Relaxed crystal structures

CsMnCrF6 (Imma), relaxed in r2SCAN+U:
{"group": "Imma", "cell": {"a": 7.403, "b": 7.499, "c": 10.553}, "sites": [["Cs", "4e", 0, 0.25, 0.6227], ["Mn", "4a", 0, 0, 0], ["Cr", "4c", 0.25, 0.25, 0.25], ["F", "4e", 0, 0.25, 0.3009], ["F", "4e", 0, 0.25, 0.9166], ["F", "16j", 0.2114, 0.069, 0.1266]]}

CsMnF4 (Pbam), relaxed in r2SCAN+U:
{"group": "Pbam", "cell": {"a": 5.572, "b": 5.661, "c": 6.368}, "sites": [["Cs", "2a", 0, 0, 0], ["Mn", "2d", 0, 0.5, 0.5], ["F", "4f", 0, 0.5, 0.2118], ["F", "4h", 0.2238, 0.1897, 0.5]]}

MnF3 (R-3), relaxed in PBE+U:
{"group": "R-3", "cell": {"a": 5.416, "c": 13.619}, "sites": [["Mn", "3a", 0, 0, 0], ["Mn", "3b", 0, 0, 0.5], ["F", "18f", 0.2271, 0.3142, 0.0789]]}

CsMn2F6 (Fd-3m), relaxed in r2SCAN+U:
{"group": "Fd-3m", "origin": 2, "cell": {"a": 10.594}, "sites": [["Cs", "8a", 0.125, 0.125, 0.125], ["Mn", "16d", 0.5, 0.5, 0.5], ["F", "48f", 0.4329, 0.125, 0.125]]}

MnF3 (Fm-3m), relaxed in r2SCAN+U:
{"group": "Fm-3m", "cell": {"a": 7.697}, "sites": [["Mn", "4a", 0, 0, 0], ["Mn", "4b", 0.5, 0.5, 0.5], ["F", "24e", 0.2419, 0, 0]]}
